Relaxed structures: P63mc BeO(0001)B on P63/mmc WS2(0001)

4 cells of BeO(0001)B on 3 of WS2(0001), with [2-1-10] along [1-100]; the film is strained by +2.0% and +2.0% in the plane and −0.6% along its normal. The learned potential PET-MAD placed the film on the substrate, for up to three pairs of terminations. DFT then relaxed up to 6 Å on each side of the interface, with the rest of the substrate held and the rest of the film rigid, and the same atoms of each slab alone.

The interface (36 Be, 36 O, 24 S and 12 W atoms), relaxed in r2SCAN+rVV10:
108
Lattice="0 5.4861 0 -4.7511 -2.7431 0 0 0 56" pbc="T T F"
S -4.75 0.913 6.964
S -1.582 0.913 6.964
S -3.166 3.656 6.964
W -3.168 1.827 8.526
W -0.001 1.827 8.526
W -1.584 4.57 8.526
S -3.167 -1.829 10.088
S -1.584 0.914 10.088
S 0 3.657 10.088
S -1.584 -0.914 13.141
S -3.167 1.829 13.141
S 0 1.829 13.141
W -3.167 -1.829 14.703
W -1.584 0.914 14.703
W 0 3.657 14.703
S -1.584 -0.914 16.265
S -3.167 1.829 16.265
S 0 1.829 16.265
S -3.167 -1.829 19.351
S -1.584 0.914 19.351
S 0 3.657 19.351
W -1.584 -0.914 20.912
W -3.167 1.829 20.912
W 0 1.829 20.912
S -3.167 -1.829 22.474
S -1.584 0.914 22.474
S 0 3.657 22.474
S -3.173 0.001 25.666
S -0.006 0.001 25.69
S -1.59 2.744 25.663
W -1.607 -0.925 27.237
W -3.155 1.822 27.237
W -0.008 1.851 27.237
S -3.173 0.001 28.805
S -0.006 0.001 28.781
S -1.59 2.744 28.81
Be -0.006 0.003 31.067
O -4.016 -1.456 31.702
O -1.489 0.001 31.7
O -4.016 1.461 31.699
O -1.59 2.746 31.868
Be -3.174 0.003 32.111
Be -0.849 1.461 32.336
Be -3.073 2.745 32.336
Be -0.849 4.03 32.337
O -3.174 0.001 33.841
O -0.798 1.373 33.955
O -3.175 2.745 33.955
O -0.798 4.118 33.956
Be -3.965 -1.368 34.442
Be -1.593 0.002 34.442
Be -3.964 1.371 34.442
Be -1.59 2.745 34.47
O -3.966 -1.369 36.093
O -1.59 0.002 36.093
O -3.966 1.374 36.093
O -1.59 2.745 36.093
Be -3.174 0.002 36.614
Be -0.798 1.373 36.614
Be -3.174 2.745 36.614
Be -0.798 4.117 36.614
O -3.174 0.002 38.264
O -0.798 1.373 38.264
O -3.174 2.745 38.264
O -0.798 4.116 38.264
Be -3.966 -1.369 38.784
Be -1.59 0.002 38.784
Be -3.966 1.374 38.784
Be -1.59 2.745 38.784
O -3.966 -1.369 40.434
O -1.59 0.002 40.434
O -3.966 1.374 40.434
O -1.59 2.745 40.434
Be -3.174 0.002 40.955
Be -0.798 1.373 40.955
Be -3.174 2.745 40.955
Be -0.798 4.117 40.955
O -3.174 0.002 42.605
O -0.798 1.373 42.605
O -3.174 2.745 42.605
O -0.798 4.116 42.605
Be -3.966 -1.369 43.125
Be -1.59 0.002 43.125
Be -3.966 1.374 43.125
Be -1.59 2.745 43.125
O -3.966 -1.369 44.775
O -1.59 0.002 44.775
O -3.966 1.374 44.775
O -1.59 2.745 44.775
Be -3.174 0.002 45.296
Be -0.798 1.373 45.296
Be -3.174 2.745 45.296
Be -0.798 4.117 45.296
O -3.179 0.009 46.94
O -0.798 1.371 46.928
O -3.179 2.733 46.94
O -0.786 4.114 46.94
Be -3.964 1.372 47.385
Be -4.005 -1.371 47.5
Be -1.569 0.035 47.501
Be -1.569 2.709 47.5
O -3.885 -1.37 49.094
O -1.632 -0.072 49.094
O -3.965 1.372 49.129
O -1.633 2.816 49.094
Be -3.152 -0.037 49.27
Be -3.154 2.782 49.272
Be -0.841 4.116 49.272

The strained slab of P63mc BeO(0001)B alone (36 Be and 36 O atoms), relaxed in r2SCAN+rVV10:
72
Lattice="0 5.4861 0 -4.7511 -2.7431 0 0 0 32" pbc="T T F"
Be -2.386 -1.37 6.955
O -3.866 -1.37 7.478
O -1.646 -0.088 7.478
O -1.646 2.835 7.479
O -3.97 1.373 7.635
Be -0.802 1.373 7.88
Be -3.237 0.104 8.119
Be -3.237 2.642 8.119
Be -0.683 4.116 8.119
O -0.802 1.373 9.61
O -3.177 0.001 9.731
O -3.177 2.745 9.731
O -0.803 4.116 9.731
Be -3.975 -1.37 10.224
Be -1.591 0.006 10.224
Be -1.591 2.74 10.224
Be -3.97 1.373 10.257
O -3.97 -1.371 11.87
O -1.594 0.001 11.87
O -3.97 1.372 11.87
O -1.594 2.744 11.87
Be -3.178 0.001 12.39
Be -0.802 1.372 12.39
Be -3.178 2.744 12.39
Be -0.802 4.115 12.39
O -3.178 0.001 14.04
O -0.802 1.372 14.04
O -3.178 2.744 14.04
O -0.802 4.115 14.04
Be -3.97 -1.37 14.56
Be -1.594 0.001 14.56
Be -3.97 1.373 14.56
Be -1.594 2.744 14.56
O -3.97 -1.371 16.211
O -1.594 0.001 16.211
O -3.97 1.372 16.211
O -1.594 2.744 16.211
Be -3.178 0.001 16.731
Be -0.802 1.372 16.731
Be -3.178 2.744 16.731
Be -0.802 4.115 16.731
O -3.178 0.001 18.381
O -0.802 1.372 18.381
O -3.178 2.744 18.381
O -0.802 4.115 18.381
Be -3.97 -1.37 18.902
Be -1.594 0.001 18.902
Be -3.97 1.373 18.902
Be -1.594 2.744 18.902
O -3.97 -1.371 20.552
O -1.594 0.001 20.552
O -3.97 1.372 20.552
O -1.594 2.744 20.552
Be -3.178 0.001 21.073
Be -0.802 1.372 21.073
Be -3.178 2.744 21.073
Be -0.802 4.115 21.073
O -3.183 0.008 22.717
O -0.802 1.37 22.704
O -3.183 2.732 22.716
O -0.79 4.112 22.717
Be -3.968 1.371 23.162
Be -4.008 -1.373 23.276
Be -1.573 0.034 23.277
Be -1.573 2.707 23.277
O -3.888 -1.372 24.871
O -1.635 -0.073 24.871
O -3.969 1.371 24.905
O -1.636 2.815 24.871
Be -3.156 -0.038 25.047
Be -3.157 2.78 25.049
Be -0.845 4.114 25.049

The interface (36 Be, 36 O, 24 S and 12 W atoms), relaxed in r2SCAN+rVV10:
108
Lattice="0 5.4861 0 -4.7511 -2.7431 0 0 0 57.6" pbc="T T F"
S -4.75 0.913 7.167
S -1.582 0.913 7.167
S -3.166 3.656 7.167
W -3.168 1.827 8.728
W -0.001 1.827 8.728
W -1.584 4.57 8.728
S -3.167 -1.829 10.29
S -1.584 0.914 10.29
S 0 3.657 10.29
S -1.584 -0.914 13.343
S -3.167 1.829 13.343
S 0 1.829 13.343
W -3.167 -1.829 14.905
W -1.584 0.914 14.905
W 0 3.657 14.905
S -1.584 -0.914 16.467
S -3.167 1.829 16.467
S 0 1.829 16.467
S -3.167 -1.829 19.553
S -1.584 0.914 19.553
S 0 3.657 19.553
W -1.584 -0.914 21.115
W -3.167 1.829 21.115
W 0 1.829 21.115
S -3.167 -1.829 22.677
S -1.584 0.914 22.677
S 0 3.657 22.677
S -3.155 0.004 25.728
S -4.739 2.747 25.721
S -1.571 2.747 25.722
W -4.739 -0.912 27.284
W -3.156 1.833 27.284
W -1.571 4.576 27.284
S -4.739 2.747 28.833
S -1.571 2.747 28.834
S -3.155 0.004 28.866
O -0.775 1.369 31.62
O -3.159 2.745 31.62
O -0.775 4.121 31.62
Be -1.57 2.745 31.997
Be -4.086 -1.613 32.1
Be -1.289 0.002 32.1
Be -4.086 1.617 32.1
O -3.935 -1.351 33.683
O -1.591 0.002 33.683
O -3.935 1.356 33.683
O -1.57 2.745 33.737
Be -3.154 0.002 34.224
Be -0.796 1.404 34.225
Be -3.118 2.745 34.225
Be -0.796 4.086 34.225
O -3.154 0.002 35.861
O -0.778 1.373 35.861
O -3.154 2.745 35.861
O -0.778 4.117 35.861
Be -3.946 -1.369 36.381
Be -1.57 0.003 36.381
Be -3.946 1.374 36.381
Be -1.57 2.746 36.381
O -3.946 -1.369 38.031
O -1.57 0.002 38.031
O -3.946 1.374 38.031
O -1.57 2.745 38.031
Be -3.154 0.002 38.552
Be -0.778 1.374 38.552
Be -3.154 2.745 38.552
Be -0.778 4.117 38.552
O -3.154 0.002 40.202
O -0.778 1.373 40.202
O -3.154 2.745 40.202
O -0.778 4.117 40.202
Be -3.946 -1.369 40.722
Be -1.57 0.003 40.722
Be -3.946 1.374 40.722
Be -1.57 2.746 40.722
O -3.946 -1.369 42.372
O -1.57 0.002 42.372
O -3.946 1.374 42.372
O -1.57 2.745 42.372
Be -3.154 0.002 42.893
Be -0.778 1.374 42.893
Be -3.154 2.745 42.893
Be -0.778 4.117 42.893
O -3.154 0.002 44.543
O -0.778 1.373 44.543
O -3.154 2.745 44.543
O -0.778 4.117 44.543
Be -3.946 -1.369 45.063
Be -1.57 0.003 45.063
Be -3.946 1.374 45.063
Be -1.57 2.746 45.063
O -3.945 -1.368 46.683
O -1.562 -0.015 46.717
O -3.959 1.368 46.714
O -1.561 2.755 46.715
Be -3.14 0.02 47.179
Be -0.8 1.37 47.18
Be -3.143 2.724 47.175
Be -0.775 4.112 47.39
O -3.178 -0.048 48.793
O -0.729 1.367 48.796
O -3.182 2.79 48.788
Be -3.948 -1.372 48.914
O -0.769 4.103 49.184
Be -1.705 0.229 49.526
Be -3.708 1.374 49.517
Be -1.696 2.531 49.521
O -2.368 1.378 50.488

The strained slab of P63mc BeO(0001)B alone (36 Be and 36 O atoms), relaxed in r2SCAN+rVV10:
72
Lattice="0 5.4861 0 -4.7511 -2.7431 0 0 0 32" pbc="T T F"
O -0.775 1.368 6.563
O -3.16 2.745 6.563
O -0.775 4.122 6.563
Be -1.57 2.745 6.937
Be -4.09 -1.62 7.048
Be -1.281 0.002 7.048
Be -4.09 1.624 7.048
O -3.936 -1.352 8.633
O -1.59 0.002 8.633
O -3.936 1.356 8.633
O -1.57 2.745 8.688
Be -3.154 0.002 9.174
Be -0.796 1.405 9.175
Be -3.117 2.745 9.175
Be -0.796 4.085 9.175
O -3.154 0.002 10.812
O -0.778 1.373 10.812
O -3.154 2.744 10.812
O -0.778 4.116 10.812
Be -3.946 -1.369 11.332
Be -1.57 0.002 11.332
Be -3.946 1.374 11.332
Be -1.57 2.745 11.332
O -3.946 -1.37 12.982
O -1.57 0.002 12.982
O -3.946 1.373 12.982
O -1.57 2.745 12.982
Be -3.154 0.001 13.503
Be -0.778 1.373 13.503
Be -3.154 2.745 13.503
Be -0.778 4.116 13.503
O -3.154 0.002 15.153
O -0.778 1.373 15.153
O -3.154 2.744 15.153
O -0.778 4.116 15.153
Be -3.946 -1.369 15.673
Be -1.57 0.002 15.673
Be -3.946 1.374 15.673
Be -1.57 2.745 15.673
O -3.946 -1.37 17.323
O -1.57 0.002 17.323
O -3.946 1.373 17.323
O -1.57 2.745 17.323
Be -3.154 0.001 17.844
Be -0.778 1.373 17.844
Be -3.154 2.745 17.844
Be -0.778 4.116 17.844
O -3.154 0.002 19.494
O -0.778 1.373 19.494
O -3.154 2.744 19.494
O -0.778 4.116 19.494
Be -3.946 -1.369 20.014
Be -1.57 0.002 20.014
Be -3.946 1.374 20.014
Be -1.57 2.745 20.014
O -3.945 -1.369 21.634
O -1.562 -0.015 21.668
O -3.959 1.368 21.665
O -1.561 2.754 21.666
Be -3.14 0.019 22.131
Be -0.8 1.37 22.131
Be -3.143 2.724 22.127
Be -0.775 4.112 22.341
O -3.178 -0.048 23.744
O -0.729 1.366 23.748
O -3.182 2.79 23.74
Be -3.948 -1.373 23.866
O -0.769 4.103 24.136
Be -1.705 0.228 24.478
Be -3.708 1.373 24.469
Be -1.696 2.531 24.472
O -2.368 1.377 25.439
